Relaxed structures from a DFT study of interstitial O near the interface of SiO2 on Si(001) under 1.5% biaxial compression

They can include metastable forms and reference structures, such as a clean host or a free molecule. Learned potentials proposed many of the starting structures, and made any amorphous part.

A periodic cell (H6O70Si133), relaxed in r2SCAN:
209
Lattice="10.7253 0 0 0 10.7253 0 0.5164 0.1638 30.357" pbc="T T T"
O 2.747 8.09 0.128
O 8.168 2.692 0.217
Si 4.323 4.05 0.602
Si 1.598 7.005 0.585
Si 3.862 9.207 0.601
Si 1.24 1.322 0.702
Si 8.953 8.979 0.744
Si 7.119 1.547 0.766
Si 9.281 3.755 0.803
Si 7.288 7.283 0.751
Si 2.746 5.328 1.832
Si 2.773 0.08 1.948
Si 8.184 5.474 1.959
Si 0.051 8.105 1.954
Si 5.458 8.112 1.955
Si 5.574 2.757 2.057
Si 8.152 10.702 2.119
Si 10.736 2.607 2.19
Si 4.138 1.403 3.338
Si 1.444 4.051 3.348
Si 4.122 6.671 3.266
Si 1.386 9.464 3.315
Si 6.864 4.148 3.397
Si 9.548 6.717 3.402
Si 6.707 9.442 3.438
Si 9.457 1.272 3.552
Si 2.728 8.045 4.6
Si 2.793 2.725 4.734
Si 8.132 8.069 4.731
Si 5.412 0.078 4.787
Si 8.147 2.757 4.773
Si 0.138 5.377 4.783
Si 5.464 5.425 4.756
Si 0.122 10.696 4.854
Si 3.986 9.416 6.011
Si 1.448 1.385 6.141
Si 6.777 1.448 6.116
Si 4.135 4.068 6.124
Si 1.478 6.746 6.122
Si 9.504 4.051 6.167
Si 6.801 6.769 6.152
Si 9.459 9.366 6.178
Si 5.325 8.128 7.375
Si 8.139 0.107 7.451
Si 5.466 2.748 7.527
Si 10.84 2.698 7.542
Si 2.822 5.408 7.523
Si 8.161 5.402 7.534
Si 10.841 8.037 7.534
Si 2.759 10.746 7.5
Si 6.569 9.614 8.653
Si 9.5 1.342 8.922
Si 4.107 1.387 8.852
Si 1.526 3.994 8.888
Si 6.849 4.04 8.916
Si 9.649 6.578 8.924
Si 4.178 6.749 8.908
Si 1.456 9.385 8.9
O 7.352 8.432 9.429
Si 5.419 0.108 10.256
Si 2.841 2.685 10.289
Si 8.178 2.691 10.31
Si 0.227 5.261 10.305
Si 5.544 5.394 10.294
Si 2.809 8.059 10.286
Si 10.854 10.708 10.29
Si 8.399 7.761 10.459
Si 1.519 1.308 11.65
Si 4.172 9.416 11.639
Si 6.795 1.365 11.674
Si 4.215 4.024 11.665
Si 9.573 3.979 11.7
Si 1.525 6.648 11.665
Si 9.551 9.337 11.686
Si 6.918 6.582 11.793
Si 10.927 2.626 13.039
Si 10.848 7.929 13.015
Si 5.552 8.075 12.968
Si 8.1 10.65 12.965
Si 5.509 2.715 13.138
Si 2.907 5.35 13.062
Si 2.846 10.723 13.084
Si 8.249 5.259 13.157
Si 9.466 1.254 14.255
Si 1.462 9.262 14.307
Si 1.576 3.969 14.412
Si 4.27 6.769 14.384
Si 6.814 9.355 14.45
Si 4.166 1.358 14.533
Si 9.551 6.658 14.517
Si 6.889 4.026 14.569
Si 10.757 10.552 15.575
Si 2.823 8.035 15.713
Si 8.277 2.581 15.764
Si 10.974 5.298 15.789
Si 5.738 5.657 15.85
Si 8.178 8.038 15.845
Si 3.045 2.888 15.942
Si 5.519 10.721 15.87
O 1.097 0.864 16.268
Si 9.984 3.585 16.992
Si 4.212 4.52 17.062
Si 1.813 6.452 17.096
Si 3.949 9.491 17.107
Si 9.321 9.57 17.128
Si 7.175 1.089 17.167
Si 0.846 1.956 17.439
O 2.367 2.536 17.459
Si 6.844 7.008 17.49
O 3.021 5.495 17.635
O 8.243 10.68 17.678
H 3.023 10.422 17.808
O 4.982 3.916 18.357
H 9.592 3.955 18.36
O 1.151 7.095 18.434
O 6.669 1.892 18.494
O 9.896 8.835 18.474
Si 5.295 8.4 18.619
O 11.025 1.151 18.734
Si 6.247 3.311 19.139
O 7.503 4.34 19.169
O 9.491 6.28 19.185
Si 10.532 7.528 19.196
Si 7.91 5.908 19.366
O 5.9 9.671 19.492
O 4.655 7.382 19.75
Si 10.734 1.206 20.32
O 5.765 3.074 20.645
O 9.152 1.148 20.711
O 10.941 7.953 20.7
O 0.619 2.589 20.848
O 7.63 6.25 20.944
O 0.705 10.606 20.948
O 4.52 0.781 20.994
Si 5.529 10.247 20.968
O 3.181 2.99 21.267
Si 4.452 7.521 21.358
Si 4.619 2.321 21.489
Si 10.789 9.276 21.615
O 1.441 4.907 21.729
O 2.931 7.144 21.733
O 6.887 10.754 21.655
Si 1.689 3.295 21.818
O 4.812 9.043 21.784
O 9.196 9.513 21.829
Si 8.457 0.227 21.862
O 5.404 6.518 22.182
Si 6.918 6.009 22.386
Si 2.237 5.99 22.623
O 6.932 4.455 22.854
O 5.111 2.475 23.028
O 0.792 9.073 23.029
O 8.668 0.896 23.312
O 1.425 2.687 23.29
O 3.385 5.15 23.396
O 7.581 6.878 23.583
Si 6.131 3.442 23.842
O 1.309 6.629 23.772
H 1.88 3.055 24.054
Si 0.643 8.021 24.239
O 9.83 7.726 24.536
Si 7.988 1.146 24.75
O 7.134 2.514 24.692
O 5.3 4.33 24.914
Si 3.851 5.03 24.929
Si 8.42 7.108 24.945
O 7.044 10.611 25.165
O 1.324 8.63 25.545
O 2.722 4.073 25.596
O 3.929 6.474 25.631
O 8.593 5.695 25.732
O 9.186 1.334 25.814
O 7.749 8.175 25.961
O 5.256 8.752 26.022
Si 6.732 9.406 26.205
H 2.795 10.551 26.274
O 0.716 2.627 26.45
Si 4.394 7.567 26.731
Si 2.068 9.376 26.764
Si 9.955 2.184 26.94
Si 1.996 3.487 26.912
Si 8.805 5.13 27.235
O 9.139 3.546 27.251
O 3.103 8.28 27.387
O 3.036 2.516 27.669
O 5.153 4.115 27.712
O 6.852 10.012 27.71
O 1.622 4.721 27.878
O 10.024 5.962 27.932
O 5.256 6.783 27.859
O 0.989 9.84 27.869
O 5.333 1.423 28.008
O 7.459 5.348 28.089
O 10.108 1.217 28.23
Si 4.49 2.76 28.32
Si 5.887 5.399 28.402
Si 6.075 0.208 28.788
Si 0.553 5.464 28.834
Si 10.786 10.637 28.916
O 9.684 9.615 29.524
O 1.323 6.663 29.59
O 4.999 10.024 29.589
H 7.52 7.215 29.676
O 7.104 0.887 29.82
O 4.367 3.025 29.914
O 10.712 4.397 29.899
O 5.653 5.296 30.01
H 2.245 2.46 30.081
O 0.907 0.366 30.211

A periodic cell (H6O70Si133), relaxed in HSE06:
209
Lattice="10.7253 0 0 0 10.7253 0 0.5164 0.1638 30.357" pbc="T T T"
O 8.219 2.636 0.246
O 2.815 8.029 0.153
Si 4.385 4.017 0.613
Si 1.666 6.948 0.609
Si 3.928 9.145 0.62
Si 1.298 1.261 0.719
Si 7.173 1.488 0.782
Si 9.334 3.696 0.823
Si 7.371 7.223 0.793
Si 9.036 8.928 0.777
Si 2.815 5.285 1.859
Si 2.838 0.014 1.959
Si 8.244 5.4 1.993
Si 0.136 8.048 1.988
Si 5.527 8.053 1.971
Si 5.621 2.688 2.06
Si 8.212 10.645 2.135
Si 0.07 2.552 2.201
Si 4.196 6.615 3.286
Si 1.504 9.392 3.346
Si 4.191 1.34 3.36
Si 1.505 3.995 3.357
Si 6.926 4.045 3.411
Si 9.614 6.654 3.407
Si 6.766 9.386 3.45
Si 9.524 1.208 3.559
Si 2.845 2.67 4.749
Si 5.515 5.324 4.737
Si 2.857 7.996 4.667
Si 8.194 8.005 4.721
Si 8.199 2.654 4.806
Si 0.2 5.32 4.787
Si 0.226 10.648 4.825
Si 5.474 10.74 4.808
Si 4.188 4.003 6.14
Si 6.87 6.646 6.098
Si 1.55 6.684 6.116
Si 4.142 9.345 6.117
Si 9.577 9.305 6.108
Si 1.514 1.323 6.16
Si 6.838 1.335 6.171
Si 9.571 3.97 6.152
Si 5.507 7.976 7.44
Si 8.268 10.697 7.431
Si 5.513 2.679 7.542
Si 8.209 5.311 7.491
Si 2.86 5.355 7.528
Si 0.181 7.986 7.495
Si 2.822 10.686 7.524
Si 0.155 2.639 7.552
Si 7.069 9.16 8.684
Si 9.637 6.57 8.848
Si 9.498 1.315 8.923
Si 4.109 1.377 8.875
Si 1.515 3.992 8.892
Si 6.854 4.025 8.908
Si 4.177 6.719 8.919
Si 1.454 9.368 8.893
O 6.37 10.006 9.871
Si 8.297 7.887 10.169
Si 2.821 2.69 10.3
Si 8.145 2.675 10.311
Si 0.191 5.285 10.278
Si 5.515 5.367 10.279
Si 2.803 8.072 10.288
Si 10.848 10.704 10.28
Si 5.258 0.262 10.521
Si 1.458 1.345 11.647
Si 1.471 6.686 11.642
Si 6.856 6.735 11.618
Si 9.436 9.358 11.576
Si 9.512 4.028 11.667
Si 4.164 4.054 11.672
Si 4.001 9.484 11.747
Si 6.717 1.521 11.801
Si 10.755 7.991 12.944
Si 5.49 8.136 12.924
Si 8.038 10.689 12.926
Si 10.862 2.68 13.011
Si 2.85 5.397 13.04
Si 8.165 5.391 13.039
Si 5.43 2.839 13.224
Si 2.705 10.795 13.159
Si 9.414 1.291 14.216
Si 4.231 6.815 14.346
Si 1.336 9.3 14.308
Si 1.527 4.006 14.383
Si 6.757 9.397 14.415
Si 6.846 4.172 14.539
Si 9.485 6.712 14.456
Si 4.092 1.41 14.555
Si 10.673 10.608 15.582
Si 8.21 2.65 15.682
Si 10.908 5.343 15.722
Si 2.767 8.08 15.655
Si 8.119 8.085 15.809
Si 5.455 10.749 15.841
Si 2.977 2.944 15.945
Si 5.679 5.737 15.854
O 1.031 0.892 16.281
Si 9.917 3.631 16.924
Si 4.142 4.587 17.049
Si 1.743 6.504 17.026
Si 7.098 1.162 17.101
Si 3.896 9.509 17.084
Si 9.228 9.633 17.106
Si 0.772 2.011 17.424
O 2.286 2.598 17.447
Si 6.804 7.066 17.479
O 2.939 5.556 17.597
O 8.158 10.758 17.63
H 2.974 10.447 17.776
H 9.497 4.026 18.275
O 1.063 7.185 18.331
O 6.582 1.978 18.41
O 4.908 4.008 18.357
O 9.784 8.887 18.451
Si 5.254 8.437 18.611
O 10.952 1.244 18.737
Si 6.176 3.373 19.105
O 7.44 4.389 19.14
Si 10.467 7.587 19.141
O 9.448 6.324 19.153
Si 7.872 5.947 19.349
O 5.843 9.714 19.477
O 4.66 7.406 19.754
Si 10.691 1.258 20.325
O 5.712 3.098 20.608
O 10.924 8.006 20.63
O 9.117 1.189 20.732
O 0.582 2.627 20.875
O 7.625 6.259 20.937
O 0.672 10.65 20.919
O 4.493 0.801 20.994
Si 5.5 10.271 20.962
O 3.147 2.998 21.29
Si 4.463 7.54 21.361
Si 4.591 2.341 21.478
Si 10.769 9.307 21.569
O 6.866 10.763 21.639
O 2.95 7.137 21.729
Si 1.661 3.314 21.842
O 1.431 4.926 21.76
O 4.793 9.068 21.781
O 9.178 9.529 21.792
Si 8.433 0.235 21.858
O 5.434 6.57 22.201
Si 6.936 6.021 22.387
Si 2.25 6.004 22.634
O 6.919 4.466 22.846
O 5.114 2.484 23.004
O 0.779 9.086 22.975
O 8.652 0.863 23.322
O 1.394 2.706 23.31
O 3.389 5.16 23.408
O 7.649 6.853 23.58
Si 6.132 3.439 23.827
O 1.337 6.671 23.774
H 1.858 3.063 24.071
Si 0.669 8.069 24.214
O 9.869 7.764 24.559
O 7.134 2.505 24.669
Si 7.985 1.139 24.756
O 5.299 4.304 24.911
Si 3.857 5.011 24.935
Si 8.471 7.109 24.946
O 7.042 10.612 25.193
O 1.383 8.719 25.481
O 2.727 4.053 25.598
O 3.954 6.445 25.647
O 8.672 5.708 25.747
O 9.188 1.346 25.808
O 7.765 8.168 25.943
O 5.277 8.722 26.052
Si 6.748 9.389 26.215
H 2.866 10.563 26.342
O 0.748 2.582 26.476
Si 4.409 7.536 26.747
Si 2.105 9.382 26.758
Si 9.975 2.16 26.946
Si 2.025 3.454 26.92
Si 8.854 5.124 27.244
O 9.183 3.538 27.257
O 3.103 8.247 27.371
O 3.086 2.5 27.668
O 5.219 4.074 27.724
O 6.882 9.981 27.72
O 1.645 4.679 27.889
O 5.257 6.742 27.879
O 1.002 9.813 27.852
O 5.362 1.385 28.049
O 10.065 5.936 27.975
O 7.493 5.352 28.069
O 10.112 1.168 28.219
Si 4.533 2.734 28.333
Si 5.928 5.371 28.408
Si 6.117 0.168 28.81
Si 0.595 5.42 28.861
Si 10.816 10.605 28.913
O 1.383 6.598 29.625
O 9.748 9.571 29.558
O 5.059 9.973 29.614
H 7.613 7.147 29.718
O 7.156 0.837 29.835
O 4.397 3.017 29.92
O 10.756 4.35 29.92
O 5.718 5.255 30.018
H 2.343 2.405 30.129
O 0.957 0.352 30.186

A periodic cell (H6O70Si133, charge +1, net moment 1 μB), relaxed in HSE06:
209
Lattice="10.7253 0 0 0 10.7253 0 0.5164 0.1638 30.357" pbc="T T T"
O 2.818 8.029 0.158
O 8.228 2.629 0.252
Si 4.388 4.015 0.594
Si 1.667 6.947 0.593
Si 3.934 9.144 0.607
Si 1.296 1.25 0.698
Si 7.177 1.481 0.766
Si 9.344 3.694 0.812
Si 7.37 7.213 0.777
Si 9.033 8.923 0.755
Si 2.821 5.284 1.859
Si 2.84 0.013 1.953
Si 8.244 5.396 1.991
Si 0.133 8.048 1.982
Si 5.534 8.048 1.967
Si 5.621 2.683 2.054
Si 8.217 10.638 2.133
Si 0.086 2.551 2.194
Si 4.198 6.616 3.277
Si 1.507 9.39 3.331
Si 4.194 1.335 3.351
Si 1.512 3.995 3.351
Si 6.924 4.041 3.399
Si 9.616 6.651 3.398
Si 6.771 9.381 3.444
Si 9.529 1.211 3.541
Si 5.518 5.323 4.739
Si 2.86 7.996 4.672
Si 8.2 7.999 4.725
Si 2.85 2.666 4.75
Si 8.199 2.652 4.807
Si 0.205 5.317 4.785
Si 0.23 10.645 4.823
Si 5.478 10.737 4.807
Si 4.191 4.002 6.135
Si 9.573 3.969 6.145
Si 6.873 6.643 6.096
Si 1.552 6.682 6.111
Si 4.145 9.346 6.115
Si 9.582 9.304 6.102
Si 1.515 1.321 6.153
Si 6.841 1.331 6.167
Si 5.509 7.972 7.444
Si 8.274 10.692 7.433
Si 5.515 2.676 7.549
Si 8.213 5.307 7.497
Si 2.862 5.353 7.534
Si 0.188 7.983 7.502
Si 2.826 10.686 7.532
Si 0.156 2.636 7.555
Si 7.07 9.158 8.686
Si 9.498 1.315 8.921
Si 4.101 1.386 8.881
Si 1.51 3.995 8.891
Si 6.853 4.025 8.907
Si 9.635 6.572 8.85
Si 4.177 6.719 8.918
Si 1.456 9.37 8.894
O 6.365 10.022 9.853
Si 8.296 7.887 10.176
Si 2.815 2.696 10.309
Si 8.146 2.674 10.322
Si 0.19 5.287 10.286
Si 5.516 5.366 10.289
Si 2.805 8.071 10.298
Si 10.849 10.704 10.29
Si 5.256 0.264 10.526
Si 1.469 6.687 11.647
Si 6.855 6.736 11.623
Si 9.434 9.359 11.58
Si 1.455 1.348 11.651
Si 9.51 4.03 11.671
Si 4.162 4.057 11.677
Si 6.713 1.525 11.805
Si 4.002 9.485 11.751
Si 5.49 8.136 12.935
Si 8.035 10.69 12.933
Si 10.862 2.68 13.024
Si 10.753 7.991 12.952
Si 2.849 5.398 13.051
Si 8.165 5.391 13.05
Si 2.706 0.071 13.166
Si 5.429 2.84 13.233
Si 9.406 1.295 14.22
Si 1.332 9.303 14.311
Si 1.524 4.009 14.391
Si 4.227 6.818 14.354
Si 6.755 9.4 14.423
Si 6.842 4.177 14.548
Si 9.483 6.715 14.465
Si 4.089 1.413 14.561
Si 10.669 10.611 15.588
Si 8.208 2.653 15.693
Si 10.905 5.345 15.733
Si 2.764 8.085 15.662
Si 8.117 8.089 15.819
Si 5.451 10.751 15.848
Si 5.676 5.743 15.865
Si 2.976 2.946 15.955
O 1.027 0.907 16.267
Si 9.915 3.633 16.935
Si 1.739 6.51 17.035
Si 7.092 1.165 17.109
Si 4.14 4.591 17.061
Si 3.891 9.514 17.091
Si 9.227 9.637 17.119
Si 0.771 2.009 17.429
O 2.285 2.597 17.452
Si 6.803 7.07 17.488
O 2.935 5.56 17.6
O 8.154 10.761 17.631
H 2.964 10.455 17.771
H 9.494 4.028 18.284
O 1.06 7.194 18.334
O 6.574 1.982 18.412
O 4.906 4.013 18.365
O 9.782 8.89 18.459
Si 5.25 8.442 18.62
O 10.947 1.227 18.728
Si 6.174 3.376 19.115
O 7.44 4.391 19.135
O 9.446 6.327 19.15
Si 10.465 7.59 19.152
Si 7.874 5.946 19.355
O 5.839 9.722 19.476
O 4.659 7.408 19.755
Si 10.694 1.255 20.322
O 5.715 3.1 20.616
O 10.921 8.007 20.638
O 9.121 1.19 20.73
O 0.592 2.629 20.849
O 7.624 6.258 20.937
O 0.676 10.649 20.918
O 4.493 0.805 20.997
Si 5.5 10.275 20.966
O 3.15 3.004 21.288
Si 4.462 7.542 21.366
Si 4.591 2.343 21.485
Si 10.772 9.311 21.577
O 6.869 10.767 21.636
O 2.948 7.14 21.728
Si 1.659 3.315 21.831
O 1.428 4.927 21.755
O 4.795 9.069 21.781
O 9.181 9.535 21.799
Si 8.435 0.241 21.859
O 5.433 6.57 22.202
Si 6.935 6.021 22.389
Si 2.247 6.005 22.63
O 6.92 4.466 22.849
O 5.113 2.486 23.011
O 0.783 9.089 22.981
O 8.65 0.875 23.32
O 1.382 2.697 23.294
O 3.389 5.161 23.402
O 7.651 6.855 23.577
Si 6.131 3.442 23.831
O 1.337 6.67 23.775
H 1.846 3.048 24.057
Si 0.671 8.067 24.215
O 9.872 7.766 24.563
O 7.13 2.508 24.679
Si 7.981 1.142 24.754
O 5.299 4.311 24.913
Si 3.855 5.013 24.927
Si 8.473 7.109 24.942
O 7.04 10.611 25.186
O 1.385 8.713 25.487
O 2.727 4.05 25.59
O 8.673 5.706 25.743
O 3.944 6.443 25.651
O 9.18 1.34 25.816
O 7.765 8.163 25.943
O 5.276 8.721 26.045
Si 6.748 9.385 26.202
H 2.867 10.566 26.336
O 0.746 2.576 26.469
Si 4.408 7.537 26.741
Si 2.111 9.384 26.753
Si 9.974 2.159 26.941
Si 2.024 3.45 26.905
Si 8.854 5.123 27.237
O 9.189 3.539 27.263
O 3.11 8.254 27.377
O 3.082 2.498 27.663
O 5.218 4.073 27.723
O 6.883 9.976 27.713
O 1.645 4.674 27.881
O 5.257 6.745 27.878
O 1.014 9.816 27.858
O 5.363 1.387 28.049
O 10.061 5.939 27.976
O 7.495 5.35 28.07
O 10.116 1.173 28.224
Si 4.529 2.734 28.322
Si 5.929 5.373 28.396
Si 6.12 0.166 28.794
Si 0.597 5.419 28.845
Si 10.813 10.603 28.904
O 9.74 9.564 29.544
O 1.388 6.596 29.616
O 5.065 9.974 29.612
H 7.61 7.134 29.705
O 7.161 0.831 29.827
O 4.388 3.016 29.915
O 10.764 4.355 29.92
O 5.72 5.256 30.013
H 2.336 2.38 30.092
O 0.932 0.333 30.205
